Relaxed structures from a DFT study of the CsCl-type RhAl(110) / about 10 Å of melt-quenched TaN / CsCl-type RhAl(110) junction

They can include metastable forms and reference structures, such as a clean host or a free molecule. Learned potentials proposed many of the starting structures, and made any amorphous part.

The stack (60 Al, 31 N, 60 Rh and 31 Ta atoms), relaxed in r2SCAN under constraints:
182
Lattice="8.9357 0 0 2.9786 8.4246 0 0 0 43" pbc="T T F"
Al 1.489 0 6.5
Al 4.468 0 6.5
Al 7.446 0 6.5
Rh 2.979 2.106 6.5
Rh 5.957 2.106 6.5
Rh 8.936 2.106 6.5
Al 1.489 4.212 6.5
Al 4.468 4.212 6.5
Al 7.446 4.212 6.5
Rh 2.979 6.318 6.5
Rh 5.957 6.318 6.5
Rh 8.936 6.318 6.5
Rh 0 0 8.606
Rh 2.979 0 8.606
Rh 5.957 0 8.606
Al 1.489 2.106 8.606
Al 4.468 2.106 8.606
Al 7.446 2.106 8.606
Rh 2.979 4.212 8.606
Rh 5.957 4.212 8.606
Rh 8.936 4.212 8.606
Al 4.468 6.318 8.606
Al 7.446 6.318 8.606
Al 10.425 6.318 8.606
Al 1.491 0.005 10.705
Al 7.448 -0.001 10.7
Rh 2.982 2.111 10.705
Rh 5.961 2.098 10.698
Rh 8.939 2.104 10.701
Al 1.491 4.211 10.705
Al 4.459 4.216 10.696
Al 7.443 4.209 10.695
Rh 2.969 6.325 10.714
Rh 5.952 6.323 10.711
Rh 8.939 6.309 10.709
Al 7.454 8.418 10.699
Rh 2.997 0.004 12.796
Rh 8.937 0.04 12.814
Al 1.517 2.111 12.833
Al 4.488 2.103 12.79
Al 7.447 2.103 12.822
Rh 2.969 4.223 12.821
Rh 5.939 4.199 12.772
Rh 8.929 4.182 12.79
Al 4.424 6.33 12.813
Al 7.455 6.306 12.811
Rh 8.948 8.406 12.802
Al 10.416 6.324 12.862
Rh 5.92 6.293 14.83
Al 1.545 0.013 14.895
Rh 3.097 2.094 14.892
Rh 5.989 2.103 14.906
Al 7.369 4.201 14.892
Al 10.363 4.288 14.941
Rh 2.943 6.349 14.938
Rh 8.873 6.286 14.926
Al 7.532 0.041 15.005
Rh 9.005 2.161 15.018
Al 4.44 4.241 14.993
Al 7.52 8.39 14.972
N 3.545 3.275 16.747
Ta 7.35 1.983 17.244
Ta 1.6 2.36 17.181
Ta 6.262 6.997 17.206
Ta 9.365 7.421 17.298
Ta 4.413 1.441 17.387
Ta 8.482 4.647 17.436
Ta 2.6 5.183 17.412
Ta 3.468 8.068 17.475
N 2.556 0.506 17.916
N 4.377 6.242 17.939
Ta 5.047 4.119 18.162
N 6.727 5.292 18.155
N 6.166 0.748 18.345
N 8.968 1.411 18.366
N 10.3 3.885 18.58
N 10.974 7.025 18.618
N 4.196 2.483 19.234
Ta 9.819 5.641 19.735
Ta 8.959 2.723 19.852
Ta 2.986 0.424 19.961
Ta 3.685 6.619 19.955
N 4.831 4.812 20.148
Ta 6.955 5.405 20.147
Ta 9.236 8.293 20.207
Ta 2.97 3.787 20.332
N 1.835 1.859 20.678
N 7.43 1.61 20.751
Ta 5.614 2.623 20.823
N 5.836 7.065 21.007
N 4.677 0.705 21.139
N 8.505 6.363 21.233
N 10.216 4.344 21.445
N 6.509 4.205 21.949
N 3.42 7.39 22.137
N 4.018 3.305 22.164
Ta 4.864 5.522 22.197
Ta 10.504 6.287 22.309
Ta 8.237 0.707 22.399
Ta 8.48 4.362 22.527
Ta 7.39 7.591 22.631
Ta 2.341 2.233 22.804
N 9.535 8.101 22.849
N 9.241 2.49 22.996
N 2.829 0.45 23.25
Ta 5.809 3.319 23.767
Ta 3.775 7.322 24.186
N 4.591 5.065 24.278
N 8.62 0.53 24.523
N 5.102 1.651 24.503
N 10.992 6.293 24.486
N 7.456 4.225 24.62
N 2.592 2.666 24.743
N 7.753 7.319 24.731
Ta 6.563 0.428 24.82
Ta 9.075 5.615 24.88
Ta 8.673 2.574 24.959
Ta 3.413 0.915 25.29
Ta 6.209 5.916 25.25
Ta 2.831 4.604 25.396
N 5.167 7.66 25.59
N 9.798 4.088 26.04
Al 4.865 7.481 27.485
Rh 6.389 1.083 27.646
Al 1.793 3.152 27.643
Al 4.883 3.21 27.69
Rh 3.395 5.296 27.726
Rh 6.358 5.327 27.737
Rh 9.363 5.383 27.717
Al 10.844 7.438 27.652
Al 7.861 7.453 27.653
Rh 9.289 1.13 27.759
Rh 3.409 1.169 27.805
Al 7.784 3.206 27.789
Al 1.861 1.118 29.791
Al 4.911 1.113 29.797
Al 7.848 1.104 29.776
Rh 9.342 3.251 29.849
Al 1.9 5.328 29.799
Al 4.888 5.336 29.818
Al 7.859 5.341 29.795
Rh 3.4 7.423 29.819
Rh 6.356 7.443 29.834
Rh 9.343 7.419 29.819
Rh 3.381 3.238 29.874
Rh 6.352 3.214 29.865
Rh 0.404 1.12 31.917
Rh 3.382 1.115 31.919
Rh 6.367 1.105 31.918
Al 1.896 3.227 31.933
Al 4.865 3.221 31.939
Al 7.854 3.223 31.931
Rh 3.386 5.34 31.932
Rh 6.366 5.327 31.926
Rh 9.343 5.338 31.934
Al 4.874 7.44 31.92
Al 7.846 7.436 31.914
Al 10.841 7.436 31.911
Al 1.895 1.117 34.021
Al 4.874 1.117 34.021
Al 7.853 1.117 34.021
Rh 3.385 3.223 34.021
Rh 6.363 3.223 34.021
Rh 9.342 3.223 34.021
Al 1.895 5.329 34.021
Al 4.874 5.329 34.021
Al 7.853 5.329 34.021
Rh 3.385 7.435 34.021
Rh 6.363 7.435 34.021
Rh 9.342 7.435 34.021
Rh 0.406 1.117 36.127
Rh 3.385 1.117 36.127
Rh 6.363 1.117 36.127
Al 1.895 3.223 36.127
Al 4.874 3.223 36.127
Al 7.853 3.223 36.127
Rh 3.385 5.329 36.127
Rh 6.363 5.329 36.127
Rh 9.342 5.329 36.127
Al 4.874 7.435 36.127
Al 7.853 7.435 36.127
Al 10.831 7.435 36.127

The stack (60 Al, 31 N, 60 Rh and 31 Ta atoms), relaxed in r2SCAN under constraints:
182
Lattice="8.9357 0 0 2.9786 8.4246 0 0 0 43" pbc="T T F"
Al 1.489 0 6.5
Al 4.468 0 6.5
Al 7.446 0 6.5
Rh 2.979 2.106 6.5
Rh 5.957 2.106 6.5
Rh 8.936 2.106 6.5
Al 1.489 4.212 6.5
Al 4.468 4.212 6.5
Al 7.446 4.212 6.5
Rh 2.979 6.318 6.5
Rh 5.957 6.318 6.5
Rh 8.936 6.318 6.5
Rh 0 0 8.606
Rh 2.979 0 8.606
Rh 5.957 0 8.606
Al 1.489 2.106 8.606
Al 4.468 2.106 8.606
Al 7.446 2.106 8.606
Rh 2.979 4.212 8.606
Rh 5.957 4.212 8.606
Rh 8.936 4.212 8.606
Al 4.468 6.318 8.606
Al 7.446 6.318 8.606
Al 10.425 6.318 8.606
Al 1.479 0.002 10.683
Rh 2.981 2.113 10.708
Rh 5.956 2.094 10.712
Rh 8.935 2.108 10.715
Al 1.492 4.213 10.709
Al 4.477 4.204 10.704
Al 7.446 4.209 10.704
Rh 2.977 6.311 10.703
Rh 5.953 6.316 10.704
Rh 8.939 6.318 10.7
Al 7.436 8.423 10.694
Al 10.436 8.42 10.697
Al 1.503 2.106 12.816
Al 7.431 2.105 12.834
Rh 3.003 4.216 12.825
Rh 5.96 4.191 12.805
Rh 8.947 4.229 12.793
Al 4.445 6.312 12.8
Al 7.434 6.288 12.804
Al 10.459 6.314 12.845
Rh 2.987 8.414 12.8
Rh 5.922 8.423 12.769
Rh 8.932 8.39 12.773
Al 4.475 2.102 12.867
Al 7.406 0.02 14.844
Rh 8.934 2.112 14.833
Rh 5.92 6.262 14.849
Al 7.348 8.355 14.756
Rh 2.944 2.045 14.909
Al 1.592 4.24 14.897
Rh 8.936 6.267 14.949
Rh 5.956 2.065 14.964
Al 7.441 4.161 15.012
Rh 3.055 6.33 15.009
Al 1.489 0.031 15.137
Al 4.51 4.159 15.064
N 2.277 3.338 16.56
Ta 5.454 0.458 17.116
Ta 7.175 6.37 17.088
Ta 10.46 6.81 17.113
Ta 8.506 1.01 17.24
Ta 9.161 3.881 17.206
Ta 6.146 3.692 17.51
Ta 2.611 1.656 17.767
Ta 3.345 4.582 17.82
Ta 4.434 7.361 17.76
N 6.483 8.161 17.917
N 7.845 2.588 18.201
N 5.31 5.574 18.197
N 4.771 2.091 18.26
N 7.791 4.973 18.492
N 9.821 8.325 18.674
N 1.029 0.699 18.835
N 2.537 6.272 18.94
N 2.482 3.228 19.248
Ta 9.163 6.3 19.328
Ta 5.103 0.573 19.802
Ta 7.647 3.464 20.033
Ta 4.705 3.313 20.123
Ta 5.729 6.411 20.206
Ta 2.868 7.984 20.273
Ta 1.862 1.783 20.615
N 6.293 1.997 20.595
Ta 2.399 4.922 20.584
N 7.608 7.176 20.627
N 9.239 4.767 20.753
N 6.179 4.592 20.897
N 8.804 1.902 21.046
N 3.891 1.66 21.238
N 4.801 7.977 21.266
Ta 9.407 6.655 22.263
Ta 7.234 1.501 22.363
Ta 9.357 3.545 22.454
N 11.242 7.982 22.477
Ta 3.38 0.234 22.631
N 2.182 5.05 22.624
Ta 3.861 6.467 22.552
N 1.828 1.939 22.778
Ta 3.659 3.163 22.92
Ta 6.233 4.723 22.963
N 8.127 5.335 23.031
N 8.392 8.256 23.128
N 5.706 2.756 23.356
N 5.974 6.88 23.629
N 4.279 4.877 23.972
N 3.612 1.377 24.256
N 9.893 6.448 24.402
N 7.405 1.289 24.458
N 9.604 3.587 24.579
Ta 11.193 7.93 24.601
Ta 7.902 6.609 24.739
Ta 2.321 4.953 24.802
Ta 1.786 1.897 24.908
Ta 5.427 1.217 25.008
Ta 7.724 3.185 25.05
N 1.168 0.006 25.232
N 6.775 4.92 25.264
Ta 4.798 6.463 25.288
Al 1.003 0.355 27.258
Rh 5.536 2.384 27.318
Rh 2.502 2.54 27.344
Al 6.909 4.688 27.252
Al 3.925 0.365 27.378
Al 7.048 0.352 27.423
Al 4.001 4.542 27.4
Rh 2.501 6.644 27.366
Rh 8.455 6.779 27.409
Rh 8.452 2.531 27.455
Al 9.896 4.619 27.459
Rh 5.494 6.699 27.649
Rh 2.524 0.439 29.549
Rh 8.499 0.401 29.535
Al 1.051 2.515 29.486
Al 4.02 2.505 29.474
Al 6.983 2.513 29.492
Al 3.955 6.717 29.539
Al 9.984 6.726 29.488
Rh 5.511 0.416 29.559
Rh 2.525 4.609 29.554
Rh 5.509 4.581 29.555
Rh 8.466 4.635 29.553
Al 7.051 6.737 29.566
Al 1.038 0.415 31.637
Al 4.011 0.418 31.634
Al 6.999 0.412 31.63
Rh 2.524 2.521 31.634
Rh 5.505 2.509 31.638
Rh 8.483 2.516 31.623
Al 4.02 4.615 31.636
Al 6.988 4.618 31.643
Al 9.966 4.62 31.633
Rh 2.521 6.727 31.64
Rh 5.501 6.731 31.624
Rh 8.49 6.731 31.646
Rh 2.525 0.411 33.731
Rh 5.504 0.411 33.731
Rh 8.483 0.411 33.731
Al 1.036 2.517 33.731
Al 4.015 2.517 33.731
Al 6.993 2.517 33.731
Rh 2.525 4.623 33.731
Rh 5.504 4.623 33.731
Rh 8.483 4.623 33.731
Al 4.015 6.729 33.731
Al 6.993 6.729 33.731
Al 9.972 6.729 33.731
Al 1.036 0.411 35.837
Al 4.015 0.411 35.837
Al 6.993 0.411 35.837
Rh 2.525 2.517 35.837
Rh 5.504 2.517 35.837
Rh 8.483 2.517 35.837
Al 4.015 4.623 35.837
Al 6.993 4.623 35.837
Al 9.972 4.623 35.837
Rh 2.525 6.729 35.837
Rh 5.504 6.729 35.837
Rh 8.483 6.729 35.837

The stack (60 Al, 31 N, 60 Rh and 31 Ta atoms), relaxed in r2SCAN under constraints:
182
Lattice="8.9357 0 0 2.9786 8.4246 0 0 0 43" pbc="T T F"
Al 1.489 0 6.5
Al 4.468 0 6.5
Al 7.446 0 6.5
Rh 2.979 2.106 6.5
Rh 5.957 2.106 6.5
Rh 8.936 2.106 6.5
Al 1.489 4.212 6.5
Al 4.468 4.212 6.5
Al 7.446 4.212 6.5
Rh 2.979 6.318 6.5
Rh 5.957 6.318 6.5
Rh 8.936 6.318 6.5
Rh 0 0 8.606
Rh 2.979 0 8.606
Rh 5.957 0 8.606
Al 1.489 2.106 8.606
Al 4.468 2.106 8.606
Al 7.446 2.106 8.606
Rh 2.979 4.212 8.606
Rh 5.957 4.212 8.606
Rh 8.936 4.212 8.606
Al 4.468 6.318 8.606
Al 7.446 6.318 8.606
Al 10.425 6.318 8.606
Al 1.5 0 10.709
Al 7.449 0 10.72
Rh 2.972 2.11 10.689
Rh 5.965 2.1 10.69
Rh 8.941 2.124 10.692
Al 1.494 4.224 10.72
Al 4.469 4.216 10.704
Al 7.446 4.218 10.714
Rh 2.976 6.328 10.705
Rh 5.958 6.311 10.694
Rh 8.929 6.314 10.709
Al 7.433 8.419 10.713
Al 4.465 2.105 12.749
Rh 0.019 0.026 12.779
Rh 5.952 0.003 12.779
Al 1.461 2.11 12.815
Al 7.507 2.108 12.802
Rh 2.989 4.219 12.781
Rh 5.968 4.19 12.781
Rh 8.932 4.233 12.838
Al 4.49 6.321 12.803
Al 10.392 6.336 12.831
Rh 5.954 8.418 12.787
Al 7.413 6.339 12.856
Rh 2.983 2.084 14.765
Rh 5.969 2.076 14.784
Rh 2.966 6.365 14.795
Al 7.441 0.004 14.886
Al 10.447 4.284 14.932
Rh 5.851 6.311 14.859
Rh 8.831 6.43 14.929
Rh 8.971 2.117 14.996
Al 7.439 4.218 14.978
Al 4.499 4.192 15.183
Al 7.311 8.418 15.209
Al 4.392 8.39 15.31
N 7.891 5.38 16.647
N 1.792 4.544 16.824
Ta 5.7 1.798 17.141
Ta 2.609 2.775 17.128
N 4.407 0.165 17.257
N 4.536 3.54 17.401
Ta 2.363 6.49 17.379
N 3.878 7.924 17.429
Ta 8.713 1.214 17.597
Ta 6.221 4.803 17.72
N 10.094 8.234 17.825
N 7.231 2.905 17.898
Ta 9.014 4.085 17.91
Ta 8.427 6.988 17.948
Ta 2.581 0.02 18.291
N 6.223 6.558 18.885
N 3.243 1.87 19.014
N 3.327 5.596 18.971
Ta 3.956 3.733 19.539
Ta 1.327 2.285 19.834
N 5.885 4.197 19.853
Ta 7.203 2.611 20.009
N 8.87 6.854 20
Ta 10.26 8.365 20.031
N 8.939 3.93 20.077
Ta 10.524 5.445 20.196
N 1.969 0.193 20.345
Ta 7.492 5.477 20.356
N 5.667 1.127 20.492
Ta 4.642 6.561 20.488
Ta 3.76 1.299 21.059
N 2.619 7.197 21.104
N 8.071 1.411 21.512
N 3.958 4.872 21.47
N 6.168 6.149 21.795
N 1.53 2.242 21.937
Ta 0.844 0.33 22.09
N 10.131 4.951 22.209
Ta 5.821 4.088 22.291
Ta 2.792 3.661 22.437
Ta 8.643 3.293 22.468
Ta 6.293 1.229 22.661
N 4.486 2.34 22.718
Ta 10.609 6.813 22.96
Ta 5.204 6.686 23.567
Ta 3.67 0.735 24.019
N 7.493 0.179 24.1
N 1.598 0.261 24.092
N 5.467 4.776 24.225
N 9.164 6.155 24.225
N 3.124 6.272 24.277
N 2.776 3.579 24.493
N 6.867 7.155 24.535
N 8.967 3.549 24.584
Ta 7.526 5.083 24.8
N 5.478 1.471 24.942
Ta 7.526 2.064 25.14
Ta 1.423 2.057 25.231
Ta 4.655 3.292 25.283
Ta 10.549 5.029 25.278
Ta 8.735 7.849 25.266
Ta 3.022 7.967 25.411
Rh 7.239 3.748 27.479
Al 8.761 5.811 27.538
Rh 10.277 7.958 27.536
Al 2.92 1.622 27.578
Al 5.816 1.624 27.62
Al 8.835 1.664 27.594
Rh 1.389 3.761 27.646
Al 2.918 5.883 27.638
Al 5.802 5.887 27.578
Rh 4.363 8.004 27.646
Rh 4.334 3.762 27.687
Rh 7.367 7.943 27.705
Rh 7.324 1.647 29.717
Al 2.826 3.771 29.744
Al 5.857 3.764 29.701
Al 8.779 3.761 29.654
Rh 7.311 5.842 29.734
Rh 10.289 5.883 29.723
Al 2.859 7.984 29.701
Al 5.842 7.991 29.746
Al 8.802 7.969 29.712
Rh 1.363 1.672 29.762
Rh 4.336 1.68 29.773
Rh 4.344 5.888 29.761
Al 2.849 1.668 31.849
Al 5.832 1.662 31.839
Al 8.81 1.663 31.836
Rh 1.351 3.779 31.832
Rh 4.343 3.778 31.835
Rh 7.322 3.755 31.828
Al 2.845 5.878 31.838
Al 5.837 5.87 31.843
Al 8.806 5.87 31.831
Rh 4.339 7.982 31.839
Rh 7.325 7.973 31.832
Rh 10.299 7.982 31.823
Rh 1.362 1.663 33.931
Rh 4.341 1.663 33.931
Rh 7.32 1.663 33.931
Al 2.852 3.769 33.931
Al 5.83 3.769 33.931
Al 8.809 3.769 33.931
Rh 4.341 5.876 33.931
Rh 7.32 5.876 33.931
Rh 10.298 5.876 33.931
Al 2.852 7.982 33.931
Al 5.83 7.982 33.931
Al 8.809 7.982 33.931
Al 2.852 1.663 36.038
Al 5.83 1.663 36.038
Al 8.809 1.663 36.038
Rh 1.362 3.769 36.038
Rh 4.341 3.769 36.038
Rh 7.32 3.769 36.038
Al 2.852 5.876 36.038
Al 5.83 5.876 36.038
Al 8.809 5.876 36.038
Rh 4.341 7.982 36.038
Rh 7.32 7.982 36.038
Rh 10.298 7.982 36.038

One of the parted halves (30 Al and 30 Rh atoms), relaxed in r2SCAN with the first 24 atoms held:
60
Lattice="8.9357 0 0 2.9786 8.4246 0 0 0 43" pbc="T T F"
Al 1.489 0 6.5
Al 4.468 0 6.5
Al 7.446 0 6.5
Rh 2.979 2.106 6.5
Rh 5.957 2.106 6.5
Rh 8.936 2.106 6.5
Al 1.489 4.212 6.5
Al 4.468 4.212 6.5
Al 7.446 4.212 6.5
Rh 2.979 6.318 6.5
Rh 5.957 6.318 6.5
Rh 8.936 6.318 6.5
Rh 0 0 8.606
Rh 2.979 0 8.606
Rh 5.957 0 8.606
Al 1.489 2.106 8.606
Al 4.468 2.106 8.606
Al 7.446 2.106 8.606
Rh 2.979 4.212 8.606
Rh 5.957 4.212 8.606
Rh 8.936 4.212 8.606
Al 4.468 6.318 8.606
Al 7.446 6.318 8.606
Al 10.425 6.318 8.606
Rh 2.978 2.105 10.7
Rh 5.957 2.104 10.7
Rh 8.936 2.105 10.7
Al 1.489 4.211 10.708
Al 4.468 4.211 10.708
Al 7.447 4.211 10.708
Rh 2.979 6.317 10.7
Rh 5.957 6.317 10.7
Rh 8.936 6.317 10.7
Al 4.468 8.423 10.708
Al 7.446 8.423 10.708
Al 10.425 8.423 10.708
Al 1.489 2.103 12.838
Al 4.468 2.103 12.837
Al 7.446 2.103 12.837
Rh 2.979 4.209 12.772
Rh 5.957 4.209 12.772
Rh 8.936 4.209 12.772
Al 4.468 6.315 12.838
Al 7.446 6.315 12.838
Al 10.425 6.315 12.838
Rh 2.979 8.422 12.773
Rh 5.957 8.422 12.773
Rh 8.935 8.422 12.773
Rh 2.979 2.102 14.824
Rh 5.957 2.102 14.824
Rh 8.936 2.103 14.824
Rh 2.979 6.315 14.824
Rh 5.957 6.315 14.825
Rh 8.936 6.315 14.824
Al 1.49 4.208 14.994
Al 4.468 4.209 14.993
Al 7.447 4.208 14.993
Al 4.468 8.421 14.992
Al 7.447 8.421 14.993
Al 10.425 8.421 14.994

One of the parted halves (30 Al, 31 N, 30 Rh and 31 Ta atoms), relaxed in r2SCAN with the first 24 atoms held:
122
Lattice="8.9357 0 0 2.9786 8.4246 0 0 0 43" pbc="T T F"
Rh 1.362 1.663 33.931
Rh 4.341 1.663 33.931
Rh 7.32 1.663 33.931
Al 2.852 3.769 33.931
Al 5.83 3.769 33.931
Al 8.809 3.769 33.931
Rh 4.341 5.876 33.931
Rh 7.32 5.876 33.931
Rh 10.298 5.876 33.931
Al 2.852 7.982 33.931
Al 5.83 7.982 33.931
Al 8.809 7.982 33.931
Al 2.852 1.663 36.038
Al 5.83 1.663 36.038
Al 8.809 1.663 36.038
Rh 1.362 3.769 36.038
Rh 4.341 3.769 36.038
Rh 7.32 3.769 36.038
Al 2.852 5.876 36.038
Al 5.83 5.876 36.038
Al 8.809 5.876 36.038
Rh 4.341 7.982 36.038
Rh 7.32 7.982 36.038
Rh 10.298 7.982 36.038
N 1.787 4.809 16.737
N 7.74 5.699 16.78
N 3.801 7.946 17.248
Ta 2.645 3.123 17.253
N 4.632 3.495 17.333
N 4.172 0.414 17.37
Ta 5.766 1.711 17.515
N 7.366 3.015 17.579
Ta 11.26 6.6 17.588
N 9.887 8.21 17.597
Ta 8.606 1.219 17.693
Ta 9.018 4.291 17.843
Ta 6.256 4.747 17.779
Ta 8.099 7.17 18.001
Ta 2.39 0.127 18.297
N 6.115 6.693 18.928
N 3.004 1.989 19.079
N 3.329 5.708 19.088
Ta 3.911 3.783 19.526
Ta 1.124 2.331 19.822
N 5.865 4.304 19.801
Ta 6.99 2.628 19.888
Ta 10.213 8.377 19.907
N 8.786 4.005 20.055
N 8.782 6.925 20.052
Ta 10.413 5.544 20.16
N 1.864 0.279 20.42
Ta 7.415 5.568 20.393
N 5.584 1.04 20.649
Ta 4.549 6.668 20.559
Ta 3.688 1.382 21.093
N 11.462 7.305 21.136
N 8.02 1.5 21.337
N 3.938 4.947 21.541
N 6.108 6.222 21.826
N 1.442 2.318 21.925
Ta 0.71 0.444 22.191
N 10.065 5.012 22.178
Ta 5.761 4.15 22.332
Ta 8.575 3.379 22.413
Ta 2.73 3.726 22.438
Ta 6.265 1.332 22.628
N 4.443 2.413 22.776
Ta 10.678 6.788 23.012
Ta 5.167 6.741 23.61
N 7.597 0.233 23.95
Ta 3.667 0.768 24.018
N 1.603 0.328 24.13
N 9.184 6.195 24.221
N 5.474 4.826 24.262
N 3.151 6.291 24.356
N 2.76 3.627 24.5
N 8.967 3.579 24.54
N 6.878 7.196 24.53
Ta 7.538 5.113 24.793
N 5.512 1.461 24.916
Ta 7.547 2.074 25.1
Ta 4.654 3.29 25.243
Ta 1.434 2.118 25.253
Ta 10.546 5.057 25.323
Ta 8.743 7.861 25.268
Ta 3.025 8.029 25.434
Rh 7.235 3.75 27.461
Al 8.749 5.813 27.53
Rh 10.282 7.947 27.527
Al 2.929 1.625 27.591
Al 5.818 1.634 27.612
Al 8.825 1.678 27.594
Al 5.801 5.894 27.576
Rh 1.384 3.765 27.655
Rh 4.328 3.765 27.661
Al 2.928 5.893 27.673
Rh 4.364 8.019 27.652
Rh 7.379 7.951 27.695
Rh 7.324 1.646 29.709
Al 2.833 3.772 29.744
Al 5.854 3.766 29.689
Al 8.775 3.763 29.657
Rh 7.312 5.843 29.73
Rh 10.288 5.883 29.729
Al 2.86 7.986 29.707
Al 5.846 7.994 29.746
Al 8.804 7.97 29.711
Rh 1.363 1.674 29.764
Rh 4.34 1.681 29.771
Rh 4.35 5.888 29.766
Al 2.85 1.669 31.849
Al 5.833 1.663 31.838
Al 8.811 1.663 31.836
Rh 1.351 3.78 31.832
Rh 4.345 3.778 31.835
Rh 7.322 3.754 31.824
Al 2.845 5.878 31.84
Al 5.839 5.871 31.845
Al 8.805 5.87 31.833
Rh 4.341 7.982 31.84
Rh 7.326 7.974 31.831
Rh 10.299 7.984 31.824

One of the parted halves (30 Al, 31 N, 30 Rh and 31 Ta atoms), relaxed in r2SCAN with the first 24 atoms held:
122
Lattice="8.9357 0 0 2.9786 8.4246 0 0 0 43" pbc="T T F"
Al 1.489 0 6.5
Al 4.468 0 6.5
Al 7.446 0 6.5
Rh 2.979 2.106 6.5
Rh 5.957 2.106 6.5
Rh 8.936 2.106 6.5
Al 1.489 4.212 6.5
Al 4.468 4.212 6.5
Al 7.446 4.212 6.5
Rh 2.979 6.318 6.5
Rh 5.957 6.318 6.5
Rh 8.936 6.318 6.5
Rh 0 0 8.606
Rh 2.979 0 8.606
Rh 5.957 0 8.606
Al 1.489 2.106 8.606
Al 4.468 2.106 8.606
Al 7.446 2.106 8.606
Rh 2.979 4.212 8.606
Rh 5.957 4.212 8.606
Rh 8.936 4.212 8.606
Al 4.468 6.318 8.606
Al 7.446 6.318 8.606
Al 10.425 6.318 8.606
Al 1.488 0.008 10.693
Al 4.465 0.005 10.702
Al 7.435 -0.001 10.706
Rh 2.98 2.115 10.704
Rh 5.954 2.085 10.719
Rh 8.926 2.102 10.721
Al 4.478 4.201 10.691
Al 7.45 4.201 10.695
Al 10.422 4.21 10.7
Rh 2.973 6.323 10.694
Rh 5.965 6.32 10.702
Rh 8.938 6.32 10.706
Rh 2.969 0.039 12.783
Al 1.484 2.115 12.814
Rh 3.001 4.224 12.776
Rh 5.976 4.165 12.774
Rh 8.936 4.22 12.797
Al 4.465 6.319 12.751
Al 7.464 6.309 12.804
Al 10.446 6.315 12.835
Rh 8.918 8.402 12.832
Rh 11.899 8.418 12.799
Al 4.477 2.099 12.894
Al 7.406 2.093 12.881
Rh 5.944 6.269 14.726
Al 1.45 0.035 14.907
Rh 2.909 2.125 14.914
Rh 8.918 2.12 14.888
Al 1.597 4.23 14.863
Al 4.548 4.166 14.923
Al 10.389 8.393 14.908
Al 7.396 4.15 15.014
Rh 8.986 6.247 14.975
Rh 3.099 6.272 14.951
Al 7.285 8.383 14.98
Rh 5.904 2.026 15.104
N 2.267 3.125 16.776
N 6.775 8.133 16.974
Ta 7.339 6.09 17.132
Ta 8.718 0.758 17.248
Ta 9.198 3.848 17.193
Ta 10.663 6.517 17.159
Ta 5.81 0.135 17.335
Ta 4.875 7.234 17.351
Ta 3.081 1.532 17.716
Ta 6.252 3.343 17.706
N 5.386 5.232 17.654
Ta 3.447 4.475 17.897
N 8.223 2.398 18.282
N 5.099 1.571 18.573
N 1.451 0.532 18.68
N 7.728 4.741 18.65
N 10.27 8.097 18.72
N 2.247 5.69 19.089
N 2.842 2.914 19.392
Ta 9.15 6.033 19.466
Ta 3.123 7.464 19.707
Ta 5.815 5.989 19.885
Ta 7.906 3.166 20.13
Ta 5.578 0.155 20.189
Ta 4.929 2.953 20.222
Ta 2.08 1.366 20.595
Ta 2.548 4.557 20.774
N 6.609 1.773 20.864
N 6.365 4.341 20.922
N 7.631 6.791 20.94
N 9.338 4.473 20.964
N 4.853 7.491 21.02
N 4.037 1.217 21.21
N 9.113 1.668 21.219
Ta 9.377 6.324 22.278
Ta 6.703 7.91 22.381
Ta 7.577 1.054 22.468
Ta 3.692 6.29 22.549
Ta 9.841 3.168 22.709
Ta 6.13 4.397 22.873
N 2.004 5.004 22.853
N 2.131 1.148 22.987
Ta 3.908 2.417 22.98
N 11.06 7.585 23.033
N 5.633 6.397 23.321
N 8.27 4.677 23.418
N 6.079 2.364 23.531
N 8.066 7.371 23.832
N 4.332 4.392 23.854
Ta 5.375 0.797 24.645
Ta 7.709 2.973 24.686
Ta 2.536 4.459 24.746
Ta 1.918 1.241 24.909
N 7.588 0.951 25.007
N 9.856 2.956 25.004
Ta 8.376 5.885 25.048
Ta 11.27 7.494 25.024
Ta 5.053 5.94 25.185
N 3.751 1.705 25.303
N 6.717 4.77 25.577
N 4.277 7.827 25.575
N 10.239 5.875 25.668
